Relaxed structures from a DFT study of an adlayer of N(CH3)2 on Si-terminated HfSi(210) (axes b < c < a)

They can include metastable forms and reference structures, such as a clean host or a free molecule. Learned potentials proposed many of the starting structures, and made any amorphous part.

A slab (C16H48Hf24N8Si24), relaxed in rev-vdW-DF2 with the first 20 atoms held:
120
Lattice="11.48 0 0 -4.7718 9.3161 0 0 0 22.5" pbc="T T F"
Si 0.788 1.233 6
Si 4.815 4.577 6
Si -1.598 5.891 6
Si 2.429 9.235 6
Hf 9.566 1.217 6.156
Hf 3.223 2.393 6.156
Hf 7.18 5.875 6.156
Hf 0.837 7.051 6.156
Hf 6.514 2.595 6.669
Hf 0.172 3.771 6.669
Hf 4.129 7.253 6.669
Hf -2.214 8.428 6.669
Si 4.923 0.411 6.825
Si 8.95 3.754 6.825
Si 2.537 5.069 6.825
Si 6.564 8.412 6.825
Si 2.329 3.303 8.543
Si 7.395 4.618 8.543
Si -0.057 7.961 8.543
Si 5.009 9.276 8.543
Hf 4.696 4.594 8.749
Hf 0.717 1.148 8.78
Hf -1.678 5.805 8.777
Hf 2.32 9.236 8.774
Hf 4.042 1.37 9.101
Hf 1.664 6.038 9.097
Hf 9.219 2.518 9.249
Hf 6.834 7.168 9.219
Si 6.506 2.474 9.392
Si 0.075 3.857 9.509
Si 4.114 7.134 9.451
Si -2.314 8.504 9.485
Hf 7.306 4.594 11.124
Si 5.061 3.187 11.195
Hf 4.905 9.252 11.188
Si -0.143 2.117 11.271
Hf 2.323 3.278 11.286
Si -2.52 6.704 11.318
Si 2.635 7.818 11.328
Hf -0.119 7.893 11.264
Si 3.969 1.15 11.724
Si 1.453 5.755 11.679
Si 8.514 2.286 11.878
Si 6.386 7.046 11.89
Hf 1.496 0.107 12.257
Hf -0.954 4.64 12.402
Hf 4.209 5.465 12.518
Hf 6.357 0.653 12.897
H 10.642 0.607 13.199
H 7.413 4.983 13.157
N 8.861 3.338 13.424
N 3.093 3.753 13.381
N 6.791 8.014 13.427
N 0.3 8.262 13.447
H 4.711 8.54 13.437
H 6.74 3.369 13.711
C 7.612 4.037 13.734
C 5.711 8.946 13.717
H 0.504 2.674 13.776
H -2.213 6.068 13.81
H 4.822 2.636 13.917
H 2.571 5.75 13.88
H -1.761 8.247 13.882
H 2.175 7.503 13.951
H 3.803 0.483 14.133
H 1.298 4.621 14.054
C 2.371 4.697 14.195
C -0.823 8.727 14.222
N 1.461 0.866 14.344
H 3.232 1.894 14.301
C 3.794 2.832 14.26
H 0.795 6.415 14.293
C 1.142 7.453 14.311
H 9.788 1.752 14.459
H 3.829 7.419 14.51
N -0.593 4.942 14.554
N 4.887 5.612 14.623
H 6.92 6.27 14.582
C 7.249 7.305 14.623
C 0.851 2.129 14.659
C 9.18 2.625 14.669
H 7.669 4.449 14.743
H -3.157 7.374 14.709
C -1.711 5.799 14.766
H 5.681 9.207 14.781
H 3.718 9.307 14.945
N 6.573 0.873 15.013
H 8.24 2.309 15.122
H 1.575 2.757 15.206
H -1.403 6.742 15.249
H 3.854 3.24 15.271
H 2.645 4.651 15.257
C 4.252 6.739 15.254
H 1.127 7.823 15.345
H -0.687 8.501 15.287
H 0.008 2.002 15.364
H 9.726 3.276 15.355
H 5.843 3.879 15.443
H -2.473 5.359 15.446
H 6.824 7.752 15.528
C 7.716 0.25 15.667
C 1.768 0.386 15.693
C 5.42 4.839 15.734
H 4.697 1.556 15.794
H -2.535 8.724 15.76
C -0.049 4.782 15.901
H 3.416 6.438 15.929
H 4.944 7.331 15.889
H 0.761 4.063 15.987
C 5.681 1.222 16.114
H 2.432 1.11 16.219
H 2.651 8.651 16.214
H 0.845 0.343 16.316
H 6.206 5.409 16.284
H 0.32 5.756 16.296
H 8.178 0.919 16.422
H 4.635 4.636 16.499
H -0.846 4.464 16.609
H 6.131 2.016 16.749
H 5.526 0.349 16.785
